Relaxed structures from a DFT study of SiCl3I adsorbed on Si-terminated HfSi(210) (axes b < c < a)

They can include metastable forms and reference structures, such as a clean host or a free molecule. Learned potentials proposed many of the starting structures, and made any amorphous part.

A slab (Cl3Hf24ISi25), relaxed in rev-vdW-DF2 with the first 20 atoms held:
53
Lattice="11.48 0 0 -4.7718 9.3161 0 0 0 25" pbc="T T F"
Si 0.788 1.233 6
Si 4.815 4.577 6
Si -1.598 5.891 6
Si 2.429 9.235 6
Hf 9.566 1.217 6.156
Hf 3.223 2.393 6.156
Hf 7.18 5.875 6.156
Hf 0.837 7.051 6.156
Hf 6.514 2.595 6.669
Hf 0.172 3.771 6.669
Hf 4.129 7.253 6.669
Hf -2.214 8.428 6.669
Si 4.923 0.411 6.825
Si 8.95 3.754 6.825
Si 2.537 5.069 6.825
Si 6.564 8.412 6.825
Si 2.329 3.303 8.543
Si 7.395 4.618 8.543
Si -0.057 7.961 8.543
Si 5.009 9.276 8.543
Hf 4.687 4.616 8.739
Hf -1.64 5.765 8.748
Hf 0.742 1.109 8.759
Hf 2.307 9.271 8.752
Hf 4.031 1.343 9.23
Hf 9.183 2.484 9.235
Hf 1.644 5.997 9.232
Hf 6.794 7.139 9.234
Si -2.307 8.42 9.339
Si 6.456 2.527 9.351
Si 0.085 3.771 9.396
Si 4.068 7.18 9.383
Hf 7.391 4.531 11.177
Hf -0.13 8.005 11.162
Hf 4.999 9.196 11.176
Si -0.152 2.082 11.338
Hf 2.242 3.349 11.291
Si 4.962 3.325 11.31
Si -2.529 6.752 11.294
Si 2.584 7.989 11.348
Hf 1.602 0.096 11.615
Hf 6.736 1.238 11.618
Hf 4.412 5.914 11.735
Hf -0.852 4.745 11.757
Si 4.022 1.168 12.008
Si 9.025 2.501 12.024
Si 6.71 7.221 12.039
Si 1.576 5.922 12.101
Cl 2.311 3.219 14.067
Cl 4.307 5.851 14.255
Si 1.993 5.351 14.469
I -0.931 4.886 14.582
Cl 2.053 5.608 16.556

A slab (Cl3Hf24ISi25), relaxed in rev-vdW-DF2 with the first 20 atoms held:
53
Lattice="11.48 0 0 -4.7718 9.3161 0 0 0 25" pbc="T T F"
Si 0.788 1.233 6
Si 4.815 4.577 6
Si -1.598 5.891 6
Si 2.429 9.235 6
Hf 9.566 1.217 6.156
Hf 3.223 2.393 6.156
Hf 7.18 5.875 6.156
Hf 0.837 7.051 6.156
Hf 6.514 2.595 6.669
Hf 0.172 3.771 6.669
Hf 4.129 7.253 6.669
Hf -2.214 8.428 6.669
Si 4.923 0.411 6.825
Si 8.95 3.754 6.825
Si 2.537 5.069 6.825
Si 6.564 8.412 6.825
Si 2.329 3.303 8.543
Si 7.395 4.618 8.543
Si -0.057 7.961 8.543
Si 5.009 9.276 8.543
Hf -1.63 5.762 8.733
Hf 2.305 9.274 8.741
Hf 0.738 1.119 8.761
Hf 4.697 4.596 8.757
Hf 4.039 1.345 9.237
Hf 1.647 5.992 9.245
Hf 6.787 7.144 9.207
Hf 9.186 2.482 9.254
Si -2.31 8.431 9.323
Si 6.468 2.506 9.414
Si 0.083 3.777 9.402
Si 4.077 7.17 9.362
Si -2.595 6.736 11.137
Hf 2.269 3.33 11.19
Hf 7.385 4.518 11.191
Hf -0.181 7.977 11.205
Si 2.579 7.962 11.189
Hf 5.016 9.2 11.166
Si -0.134 2.095 11.376
Si 4.98 3.307 11.366
Hf 1.601 0.088 11.625
Hf -0.814 4.794 11.74
Hf 4.42 5.91 11.704
Hf 6.755 1.149 11.801
Si 3.977 1.204 12.041
Si 6.726 7.216 12.021
Si 9.055 2.535 12.068
Si 1.684 5.828 12.09
I -1.015 6.817 13.992
Cl 4.282 6.532 14.234
Si 2.04 6.967 14.276
Cl 2.15 9.248 14.272
Cl 1.821 6.557 16.321

A slab (Cl3Hf24ISi25), relaxed in rev-vdW-DF2 with the first 20 atoms held:
53
Lattice="11.48 0 0 -4.7718 9.3161 0 0 0 25" pbc="T T F"
Si 0.788 1.233 6
Si 4.815 4.577 6
Si -1.598 5.891 6
Si 2.429 9.235 6
Hf 9.566 1.217 6.156
Hf 3.223 2.393 6.156
Hf 7.18 5.875 6.156
Hf 0.837 7.051 6.156
Hf 6.514 2.595 6.669
Hf 0.172 3.771 6.669
Hf 4.129 7.253 6.669
Hf -2.214 8.428 6.669
Si 4.923 0.411 6.825
Si 8.95 3.754 6.825
Si 2.537 5.069 6.825
Si 6.564 8.412 6.825
Si 2.329 3.303 8.543
Si 7.395 4.618 8.543
Si -0.057 7.961 8.543
Si 5.009 9.276 8.543
Hf 2.301 9.273 8.745
Hf 0.739 1.107 8.763
Hf 4.685 4.615 8.758
Hf -1.647 5.766 8.761
Hf 4.034 1.337 9.244
Hf 9.175 2.482 9.243
Hf 1.641 5.998 9.24
Hf 6.791 7.142 9.249
Si 0.077 3.757 9.349
Si 6.45 2.529 9.371
Si 4.065 7.189 9.359
Si -2.309 8.415 9.351
Hf 2.235 3.339 11.182
Hf 7.365 4.533 11.184
Hf -0.152 7.987 11.178
Hf 4.981 9.187 11.204
Si 4.946 3.323 11.347
Si 2.557 7.98 11.329
Si -0.15 2.077 11.356
Si -2.535 6.731 11.356
Hf 1.582 0.079 11.629
Hf -0.793 4.747 11.626
Hf 4.351 5.898 11.624
Hf 6.745 1.242 11.686
Si 3.959 1.195 12.045
Si 9.045 2.564 12.032
Si 1.606 5.854 12.061
Si 6.654 7.188 12.057
I 6.321 0.926 14.624
Cl 5.086 9.058 14.8
Si 8.55 0.971 15.798
Cl 9.31 2.866 15.87
Cl 8.291 0.271 17.705

A slab (Cl3Hf24ISi25), relaxed in rev-vdW-DF2 with the first 20 atoms held:
53
Lattice="11.48 0 0 -4.7718 9.3161 0 0 0 25" pbc="T T F"
Si 0.788 1.233 6
Si 4.815 4.577 6
Si -1.598 5.891 6
Si 2.429 9.235 6
Hf 9.566 1.217 6.156
Hf 3.223 2.393 6.156
Hf 7.18 5.875 6.156
Hf 0.837 7.051 6.156
Hf 6.514 2.595 6.669
Hf 0.172 3.771 6.669
Hf 4.129 7.253 6.669
Hf -2.214 8.428 6.669
Si 4.923 0.411 6.825
Si 8.95 3.754 6.825
Si 2.537 5.069 6.825
Si 6.564 8.412 6.825
Si 2.329 3.303 8.543
Si 7.395 4.618 8.543
Si -0.057 7.961 8.543
Si 5.009 9.276 8.543
Hf 0.745 1.107 8.747
Hf 2.3 9.275 8.743
Hf 4.693 4.615 8.752
Hf -1.643 5.767 8.758
Hf 4.027 1.341 9.231
Hf 9.182 2.481 9.235
Hf 1.646 6.002 9.233
Hf 6.797 7.144 9.235
Si 0.082 3.764 9.339
Si 6.452 2.525 9.382
Si 4.069 7.187 9.35
Si -2.3 8.431 9.396
Hf 2.262 3.353 11.16
Hf 7.388 4.538 11.176
Hf 5.008 9.186 11.175
Si -0.135 2.092 11.295
Si -2.541 6.74 11.323
Hf -0.147 8.006 11.291
Si 2.574 7.987 11.329
Si 4.975 3.337 11.354
Hf -0.78 4.756 11.617
Hf 4.352 5.9 11.615
Hf 6.804 1.263 11.727
Hf 1.543 0.085 11.783
Si 9.105 2.567 12.034
Si 1.639 5.832 12.015
Si 6.642 7.16 12.026
Si 3.989 1.266 12.097
Cl -0.239 7.828 14.062
Cl 1.597 0.147 14.248
Si 4.108 0.623 14.497
I 6.798 1.295 14.598
Cl 3.809 0.778 16.574
